Relaxed structures: Im-3m Mo(100) on P-421c Pd4S(001)

5 cells of Mo(100) on 2 of Pd4S(001), with [012] along [110]; the film is strained by +3.1% and +3.1% in the plane and −1.9% along its normal. The learned potential PET-MAD placed the film on the substrate, for up to three pairs of terminations. DFT then relaxed up to 6 Å on each side of the interface, with the rest of the substrate held and the rest of the film rigid, and the same atoms of each slab alone.

The interface (Mo40Pd40S10), relaxed in r2SCAN+rVV10:
90
Lattice="5.1356 5.1356 0 -5.1356 5.1356 0 0 0 38.4" pbc="T T F"
S -2.555 2.565 6.686
S -2.555 7.701 6.686
Pd -3.708 4.378 7.502
Pd 1.427 4.378 7.502
Pd -1.41 5.886 7.512
Pd 3.725 5.886 7.512
Pd 1.153 1.764 8.344
Pd -1.133 3.361 8.35
Pd 1.153 6.899 8.344
Pd -1.133 8.497 8.35
S 0.001 0.001 9.387
S 0.001 5.137 9.387
Pd -3.3 3.902 10.214
Pd 1.836 3.902 10.214
Pd -1.837 6.362 10.22
Pd 3.299 6.362 10.22
Pd 0.748 1.368 11.234
Pd -0.749 3.766 11.237
Pd 0.748 6.503 11.234
Pd -0.749 8.902 11.237
S -2.568 2.568 12.105
S 2.568 2.568 12.105
Pd -3.76 4.378 12.987
Pd 1.376 4.378 12.987
Pd -1.376 5.893 12.987
Pd 3.76 5.893 12.987
Pd 1.192 1.81 14.023
Pd -1.192 3.325 14.023
Pd 1.192 6.946 14.023
Pd -1.192 8.461 14.023
S 0.041 5.104 14.836
S 5.085 5.175 14.838
Pd 1.897 3.929 15.771
Pd -3.383 3.964 15.782
Pd -1.752 6.33 15.789
Pd 3.23 6.349 15.779
Pd 0.693 1.267 16.765
Pd -0.706 3.895 16.768
S 1.788 7.42 17.281
S -1.802 8.008 17.291
Pd -2.578 5.152 18.315
Pd 0.4 5.918 18.256
Pd -0.419 9.522 18.257
Pd -1.414 1.938 18.414
Pd 1.397 3.229 18.415
Pd -1.532 7.309 19.705
Pd 1.512 8.131 19.702
Pd -0.64 4.088 19.85
Pd 0.62 1.082 19.853
Pd 2.557 5.153 19.856
Mo -1.551 2.035 21.245
Mo 1.523 3.137 21.244
Mo -2.576 5.154 21.226
Mo 0.45 6.157 21.213
Mo -0.469 9.283 21.209
Mo -1.552 7.21 22.632
Mo 1.532 8.236 22.63
Mo 0.506 1.05 22.667
Mo -0.524 4.126 22.666
Mo 2.557 5.159 22.661
Mo -1.554 2.074 24.247
Mo 1.538 3.1 24.248
Mo -2.579 5.155 24.243
Mo 0.503 6.185 24.234
Mo -0.523 9.264 24.236
Mo 0.504 1.048 25.738
Mo -0.523 4.13 25.738
Mo 2.559 5.157 25.736
Mo -1.552 7.211 25.734
Mo 1.531 8.239 25.733
Mo -1.55 2.075 27.323
Mo 1.532 3.102 27.323
Mo -2.577 5.156 27.323
Mo 0.505 6.184 27.323
Mo -0.523 9.265 27.323
Mo 0.508 1.05 28.821
Mo -0.519 4.132 28.821
Mo 2.562 5.159 28.821
Mo -1.546 7.213 28.821
Mo 1.535 8.24 28.821
Mo -1.548 2.078 30.449
Mo 1.533 3.105 30.449
Mo -2.575 5.159 30.449
Mo 0.506 6.186 30.449
Mo -0.521 9.267 30.449
Mo 0.51 1.057 31.726
Mo -0.517 4.139 31.726
Mo 2.564 5.166 31.726
Mo -1.544 7.22 31.726
Mo 1.537 8.247 31.726

The strained slab of Im-3m Mo(100) alone (Mo40), relaxed in r2SCAN+rVV10:
40
Lattice="5.1356 5.1356 0 -5.1356 5.1356 0 0 0 24" pbc="T T F"
Mo -1.548 2.08 6.782
Mo 1.533 3.107 6.782
Mo -2.575 5.162 6.782
Mo 0.506 6.189 6.782
Mo -0.521 9.27 6.782
Mo 0.503 1.053 8.066
Mo -0.524 4.134 8.066
Mo 2.557 5.162 8.066
Mo -1.551 7.216 8.066
Mo 1.53 8.243 8.066
Mo -1.552 2.08 9.717
Mo 1.529 3.107 9.717
Mo -2.579 5.162 9.717
Mo 0.502 6.189 9.717
Mo -0.525 9.27 9.717
Mo 0.502 1.052 11.174
Mo -0.526 4.133 11.174
Mo 2.556 5.16 11.174
Mo -1.553 7.215 11.174
Mo 1.529 8.242 11.174
Mo -1.552 2.078 12.784
Mo 1.529 3.106 12.784
Mo -2.579 5.16 12.784
Mo 0.502 6.187 12.784
Mo -0.525 9.268 12.784
Mo 0.505 1.054 14.282
Mo -0.522 4.135 14.282
Mo 2.559 5.162 14.282
Mo -1.549 7.217 14.282
Mo 1.532 8.244 14.282
Mo -1.551 2.081 15.911
Mo 1.531 3.108 15.911
Mo -2.578 5.162 15.911
Mo 0.504 6.189 15.911
Mo -0.523 9.271 15.911
Mo 0.507 1.061 17.188
Mo -0.52 4.142 17.188
Mo 2.562 5.169 17.188
Mo -1.547 7.223 17.188
Mo 1.535 8.251 17.188

The interface (Mo40Pd40S10), relaxed in r2SCAN+rVV10:
90
Lattice="5.1356 5.1356 0 -5.1356 5.1356 0 0 0 38.4" pbc="T T F"
Pd 1.194 1.847 6.774
Pd -1.167 3.285 6.785
Pd 1.194 6.983 6.774
Pd -1.167 8.421 6.785
S -5.121 5.135 7.393
S 0.015 5.135 7.393
Pd -3.365 3.993 8.324
Pd 1.77 3.993 8.324
Pd -1.754 6.26 8.312
Pd 3.381 6.26 8.312
Pd 0.793 1.371 9.418
Pd -0.778 3.753 9.428
Pd 0.793 6.507 9.418
Pd -0.778 8.888 9.428
S -2.567 2.567 10.292
S -2.567 7.703 10.292
Pd -3.752 4.374 11.161
Pd 1.383 4.374 11.161
Pd -1.373 5.902 11.158
Pd 3.763 5.902 11.158
Pd 1.192 1.81 12.191
Pd -1.192 3.325 12.191
Pd 1.192 6.946 12.191
Pd -1.192 8.461 12.191
S 0 0 13.073
S 0 5.136 13.073
Pd -3.325 3.944 13.955
Pd 1.81 3.944 13.955
Pd -1.811 6.328 13.955
Pd 3.325 6.328 13.955
Pd -0.715 3.672 14.864
Pd -0.779 8.875 15.012
Pd 0.787 6.446 15.125
Pd 0.737 1.236 15.205
S -2.582 2.584 15.805
S -2.549 7.623 15.809
Pd -1.434 5.721 16.525
Pd 1.325 4.069 16.846
Pd 3.491 5.769 16.872
Pd 1.133 9.122 16.943
Pd -1.101 3.229 17.487
Pd -1.443 8.045 17.876
Pd 0.841 6.356 18.209
S -0.174 0.316 18.589
Pd -2.544 5.21 18.808
Pd 1.029 2.264 19.055
Pd 2.48 4.527 19.635
Pd -2.008 2.365 19.718
Pd 0.485 8.626 19.725
S -0.591 5.542 19.943
Mo 4.594 5.654 21.043
Mo -1.772 7.401 20.988
Mo 0.238 3.625 21.102
Mo 1.244 6.454 21.134
Mo -2.691 4.511 21.28
Mo 1.355 1.436 22.521
Mo 2.404 4.494 22.493
Mo 0.313 8.622 22.523
Mo -1.735 2.423 22.564
Mo -0.724 5.545 22.653
Mo 0.325 3.458 24.13
Mo 4.429 5.522 24.111
Mo 1.372 6.551 24.135
Mo -1.734 7.614 24.119
Mo -2.772 4.486 24.184
Mo 1.343 1.426 25.611
Mo -1.735 2.432 25.627
Mo 2.396 4.492 25.601
Mo -0.693 5.522 25.643
Mo 0.316 8.608 25.611
Mo 0.324 3.468 27.216
Mo -2.758 4.495 27.216
Mo 4.432 5.522 27.216
Mo 1.351 6.549 27.216
Mo -1.731 7.577 27.216
Mo 1.353 1.417 28.715
Mo -1.728 2.444 28.715
Mo 2.38 4.499 28.715
Mo -0.701 5.526 28.715
Mo 0.326 8.607 28.715
Mo 0.326 3.47 30.343
Mo -2.755 4.497 30.343
Mo 4.435 5.524 30.343
Mo 1.353 6.551 30.343
Mo -1.728 7.578 30.343
Mo 1.36 1.419 31.62
Mo -1.721 2.447 31.62
Mo 2.387 4.501 31.62
Mo -0.694 5.528 31.62
Mo 0.333 8.609 31.62

The interface (Mo40Pd40S10), relaxed in r2SCAN+rVV10:
90
Lattice="5.1356 5.1356 0 -5.1356 5.1356 0 0 0 38.4" pbc="T T F"
Pd -3.709 4.351 6.84
Pd 1.426 4.351 6.84
Pd -1.427 5.913 6.842
Pd 3.708 5.913 6.842
Pd 1.223 1.835 7.697
Pd -1.226 3.294 7.697
Pd 1.223 6.971 7.697
Pd -1.226 8.429 7.697
S 0 5.132 8.478
S 0 10.268 8.478
Pd -3.314 3.913 9.499
Pd 1.822 3.913 9.499
Pd -1.819 6.353 9.499
Pd 3.316 6.353 9.499
Pd 0.754 1.359 10.509
Pd -0.753 3.774 10.511
Pd 0.754 6.495 10.509
Pd -0.753 8.91 10.511
S -2.567 2.567 11.384
S -2.567 7.702 11.384
Pd -3.76 4.378 12.256
Pd 1.376 4.378 12.256
Pd -1.376 5.893 12.256
Pd 3.76 5.893 12.256
Pd 1.192 1.81 13.291
Pd -1.192 3.325 13.291
Pd 1.192 6.946 13.291
Pd -1.192 8.461 13.291
S 0 0 14.173
S 0 5.136 14.173
Pd 3.287 6.286 15.003
Pd -3.3 3.973 15.077
Pd -1.727 6.257 15.155
Pd 1.6 3.933 15.267
Pd 0.707 1.278 15.98
Pd -0.885 8.922 15.986
Pd 0.894 6.709 16.142
Pd -0.876 3.699 16.437
S -2.517 7.548 16.945
S -2.973 3.143 17.288
Pd 3.485 6.336 17.773
Pd 1.343 4.719 18.018
Pd -0.96 6.152 18.008
Pd 0.398 9.628 18.148
Pd 0.918 2.102 18.497
Pd 1.364 7.482 19.469
Pd -1.75 8.219 19.525
Pd -2.766 5.247 19.753
S -0.829 1.095 19.934
S 0.312 4.322 19.981
Mo -1.613 3.164 21.048
Mo 2.318 5.301 20.973
Mo -0.626 6.249 21.004
Mo 0.174 9.436 21.005
Mo 1.25 2.254 21.127
Mo -2.784 5.294 22.501
Mo 1.314 7.353 22.456
Mo -1.757 8.367 22.469
Mo -0.721 1.166 22.571
Mo 0.294 4.263 22.585
Mo 1.347 2.188 24.115
Mo -1.774 3.237 24.089
Mo 2.355 5.286 24.076
Mo -0.737 6.328 24.078
Mo 0.305 9.381 24.085
Mo -0.739 1.175 25.579
Mo 0.299 4.275 25.585
Mo -2.787 5.287 25.576
Mo 1.325 7.36 25.566
Mo -1.755 8.359 25.571
Mo 1.324 2.206 27.171
Mo -1.757 3.233 27.171
Mo 2.352 5.287 27.171
Mo -0.73 6.314 27.171
Mo 0.297 9.396 27.171
Mo -0.727 1.182 28.67
Mo 0.3 4.263 28.67
Mo -2.782 5.291 28.67
Mo 1.327 7.345 28.67
Mo -1.754 8.372 28.67
Mo 1.327 2.208 30.298
Mo -1.754 3.235 30.298
Mo 2.354 5.289 30.298
Mo -0.727 6.316 30.298
Mo 0.3 9.397 30.298
Mo -0.721 1.184 31.575
Mo 0.307 4.266 31.575
Mo -2.775 5.293 31.575
Mo 1.334 7.347 31.575
Mo -1.748 8.374 31.575
